Relaxed point defects in Y6MgSi2S14 (P3)

Each is one defect in a periodic cell, named by the atoms that it adds and removes. Nearby atoms may have rearranged, and its site needn't be the most stable one. Unless it was free, the lattice is the bulk crystal's, which may come from another functional.

Si in place of one Y atom (Mg3S42Si7Y17, charge +1), loosely relaxed in r2SCAN:
69
Lattice="9.8813 0 -5.6635 -4.9407 8.5575 -5.6635 4.9407 8.5575 5.6635" pbc="T T T"
Mg 5.058 8.65 -9.824
Y 1.97 9.58 -8.479
S 3.342 7.254 -8.321
S 7.046 7.717 -8.183
S 5.342 10.666 -8.144
Si 7.006 9.663 -7.367
S 6.774 3.558 -7.033
S -0.29 9.46 -7.011
S 8.267 12.793 -7.045
Y 9.515 3.092 -5.895
Y -2.037 7.52 -5.865
Y 7.527 15.204 -5.717
Y 2.522 6.603 -5.644
Y 4.475 11.649 -5.592
Y 7.84 7.141 -5.47
S 2.984 9.337 -5.476
S 5.248 6.345 -5.379
S 7.954 0.919 -5.308
S 6.638 9.748 -5.274
S 1.468 4.482 -4.204
S 10.171 7.628 -4.198
S 0.26 7.696 -4.224
S 6.529 13.025 -4.17
S 3.142 13.573 -4.195
S 8.156 4.794 -4.106
S 0.134 11.44 -4.08
S 9.776 11.419 -4.082
S 4.94 2.816 -4.045
Mg 4.872 8.465 -3.975
Si 9.994 5.649 -3.374
Si -0.04 5.758 -3.404
Si 4.986 14.257 -3.373
Y 11.858 9.695 -2.955
Y 1.954 9.684 -2.877
Y 0.423 14.014 -2.918
Y 2.393 1.949 -2.82
Y 5.432 5.419 -2.779
Y 10.283 13.985 -2.842
S 3.193 7.153 -2.736
S 6.98 7.712 -2.699
S 4.572 10.689 -2.75
Y 7.349 10.508 -2.635
S 6.874 3.471 -1.392
S -0.659 9.637 -1.4
S 3.487 4.047 -1.332
S -0.009 5.724 -1.303
S 9.936 5.713 -1.27
S 9.623 9.464 -1.314
S 1.735 12.113 -1.328
S 8.373 12.64 -1.274
S 4.951 14.264 -1.28
Si 5.022 2.826 -0.472
Si 9.923 11.402 -0.464
Si -0.164 11.589 -0.513
Y 2.514 6.575 -0.061
S 1.67 1.343 -0.024
Y 7.855 7.441 -0.016
Y 4.368 11.65 -0.026
S 5.258 6.416 0.142
S 2.817 9.347 0.081
S 6.598 9.927 0.13
S 0.356 15.043 0.266
S 1.589 4.483 1.375
S 3.051 13.667 1.433
S 10.243 7.637 1.457
Mg 4.909 8.563 1.461
S 6.971 7.771 2.809
S 4.527 10.722 2.788
S 3.27 7.288 2.93

Si in place of one Y atom (Mg3S42Si7Y17, charge +2, atomic moments summing to 0.7 μB), relaxed in r2SCAN:
69
Lattice="9.8813 0 -5.6635 -4.9407 8.5575 -5.6635 4.9407 8.5575 5.6635" pbc="T T T"
Mg 5.031 8.636 -9.722
Y 1.958 9.574 -8.446
S 3.327 7.237 -8.328
S 7.055 7.718 -8.2
S 5.365 10.669 -8.14
Si 7.018 9.656 -7.35
S 6.774 3.559 -7.044
S -0.325 9.465 -7.004
S 8.271 12.805 -7.028
Y 9.428 3.157 -5.93
Y -1.975 7.405 -5.859
Y 7.525 15.217 -5.714
Y 2.543 6.604 -5.647
Y 4.462 11.66 -5.582
Y 7.843 7.159 -5.459
S 2.97 9.346 -5.481
S 5.259 6.346 -5.385
S 7.982 0.934 -5.277
S 6.633 9.76 -5.267
S 1.481 4.474 -4.215
S 10.187 7.61 -4.195
S 0.271 7.679 -4.222
S 6.525 13.037 -4.172
S 3.129 13.601 -4.186
S 4.96 2.821 -4.053
S 8.15 4.797 -4.092
S 0.084 11.429 -4.08
S 9.78 11.42 -4.082
Mg 4.866 8.468 -3.984
Si 9.999 5.636 -3.369
Si -0.024 5.74 -3.402
Si 4.984 14.267 -3.376
Y 11.864 9.692 -2.957
Y 2.427 1.983 -2.899
Y 1.959 9.684 -2.872
Y 0.415 14.018 -2.895
Y 5.428 5.433 -2.781
S 4.573 10.697 -2.764
Y 10.285 13.984 -2.835
S 3.193 7.146 -2.743
S 6.984 7.722 -2.707
Y 7.351 10.517 -2.639
S 6.862 3.488 -1.383
S -0.648 9.636 -1.396
S 3.467 4.041 -1.33
S -0.011 5.748 -1.303
S 9.944 5.702 -1.267
S 9.629 9.461 -1.316
S 1.739 12.115 -1.332
S 8.372 12.639 -1.275
S 4.975 14.249 -1.28
Si 5.016 2.83 -0.473
Si 9.922 11.402 -0.474
Si -0.158 11.589 -0.512
S 1.588 1.302 -0.122
Y 2.517 6.583 -0.077
Y 7.861 7.428 -0.055
Y 4.38 11.637 -0.054
S 2.823 9.355 0.091
S 6.608 9.909 0.124
S 5.262 6.408 0.162
S 0.379 15.086 0.271
S 1.583 4.46 1.35
S 3.067 13.634 1.444
S 10.228 7.652 1.458
Mg 4.905 8.557 1.459
S 4.55 10.718 2.794
S 3.263 7.28 2.934
S 6.954 7.8 2.881

Si in place of one Mg atom (Mg2S42Si7Y18, charge +2), relaxed in r2SCAN:
69
Lattice="9.8813 0 -5.6635 -4.9407 8.5575 -5.6635 4.9407 8.5575 5.6635" pbc="T T T"
Si 4.941 8.556 -9.667
Y 5.474 5.438 -8.408
S 3.384 7.263 -8.412
S 6.845 7.853 -8.413
Y 1.974 9.657 -8.409
S 4.601 10.558 -8.403
Y 7.376 10.58 -8.408
S 6.816 3.458 -6.984
S -0.413 9.484 -6.987
S 8.418 12.731 -6.985
Y 9.41 3.106 -5.74
Y -2.015 7.413 -5.738
Y 7.426 15.154 -5.736
Y 2.558 6.596 -5.616
Y 7.83 7.477 -5.616
Y 4.433 11.602 -5.622
S 5.289 6.399 -5.486
S 2.897 9.337 -5.488
S 6.634 9.936 -5.487
S 8.076 0.73 -5.273
S -3.408 9.754 -5.27
S 10.152 15.184 -5.271
S 1.493 4.469 -4.213
S 8.061 4.966 -4.187
S 10.209 7.616 -4.212
S 0.273 7.654 -4.187
S 6.495 13.055 -4.187
S 3.127 13.589 -4.213
S 4.969 2.831 -4.057
Mg 4.942 8.56 -4.12
S -0.034 11.396 -4.057
S 9.884 11.446 -4.057
Si -0.025 5.711 -3.374
Si 9.892 5.681 -3.374
Si 4.96 14.284 -3.373
Y 2.429 1.967 -2.974
Y 11.904 9.679 -2.974
Y 0.488 14.027 -2.976
Y 5.437 5.478 -2.83
S 3.256 7.177 -2.776
S 6.984 7.786 -2.775
Y 2.023 9.67 -2.829
Y 7.361 10.529 -2.829
S 4.587 10.712 -2.77
S 6.736 3.532 -1.312
S 3.348 4.049 -1.344
S -0.044 5.731 -1.279
S 9.883 5.654 -1.278
S 9.639 9.434 -1.344
S -0.311 9.514 -1.314
S 1.831 12.189 -1.343
S 8.394 12.626 -1.312
S 4.987 14.289 -1.278
Si 4.884 2.853 -0.483
Si 9.908 11.363 -0.483
Si 0.026 11.456 -0.483
Y 2.523 6.583 -0.067
Y 7.859 7.453 -0.067
Y 4.438 11.637 -0.069
S 5.264 6.424 0.119
S 2.931 9.345 0.116
S 6.624 9.901 0.117
S 1.532 4.439 1.457
S 10.216 7.665 1.459
Mg 4.941 8.559 1.513
S 3.08 13.571 1.457
S 3.274 7.211 2.924
S 6.946 7.783 2.923
S 4.609 10.681 2.927

Si in place of one Mg atom (Mg2S42Si7Y18, charge +1, atomic moments summing to 0.6 μB), loosely relaxed in r2SCAN:
69
Lattice="9.8813 0 -5.6635 -4.9407 8.5575 -5.6635 4.9407 8.5575 5.6635" pbc="T T T"
Si 4.946 8.558 -9.75
Y 5.456 5.476 -8.427
S 3.297 7.207 -8.382
S 6.934 7.81 -8.387
Y 2.011 9.649 -8.424
Y 7.354 10.55 -8.423
S 4.596 10.654 -8.379
S 6.799 3.495 -6.99
S -0.376 9.479 -6.99
S 8.396 12.699 -6.988
Y 9.399 3.097 -5.721
Y 2.543 6.597 -5.666
Y -2.018 7.425 -5.718
Y 7.837 7.465 -5.665
Y 4.437 11.613 -5.67
Y 7.439 15.151 -5.715
S 5.276 6.409 -5.478
S 2.912 9.343 -5.479
S 6.631 9.92 -5.477
S 1.508 4.468 -4.214
S 8.056 4.992 -4.198
S 0.299 7.646 -4.197
S 10.203 7.63 -4.213
S 6.473 13.037 -4.198
S 3.118 13.578 -4.214
S 4.965 2.829 -4.058
Mg 4.941 8.559 -4.116
S -0.033 11.402 -4.058
S 9.889 11.441 -4.057
Si -0.012 5.707 -3.374
Si 9.89 5.694 -3.375
Si 4.95 14.276 -3.374
Y 2.427 1.966 -2.926
Y 11.909 9.676 -2.922
Y 0.49 14.033 -2.922
Y 5.432 5.48 -2.836
S 3.259 7.187 -2.751
S 6.974 7.784 -2.751
Y 2.029 9.675 -2.836
Y 7.362 10.524 -2.834
S 4.596 10.703 -2.746
S 6.743 3.541 -1.32
S 3.374 4.063 -1.341
S -0.013 5.717 -1.279
S 9.88 5.688 -1.279
S 9.615 9.448 -1.342
S -0.306 9.505 -1.32
S 1.833 12.159 -1.342
S 8.383 12.627 -1.318
S 4.957 14.268 -1.279
Si 4.902 2.852 -0.485
Si 0.019 11.443 -0.483
Si 9.901 11.377 -0.484
Y 2.528 6.589 -0.055
Y 7.851 7.454 -0.056
Y 4.44 11.631 -0.058
S 2.932 9.345 0.15
S 6.624 9.901 0.149
S 5.263 6.422 0.15
S 1.588 1.247 0.324
S 12.943 9.312 0.32
S 0.288 15.109 0.319
S 1.531 4.454 1.459
S 10.202 7.657 1.46
Mg 4.941 8.558 1.536
S 3.093 13.565 1.46
S 3.265 7.202 2.931
S 6.957 7.783 2.93
S 4.608 10.69 2.933
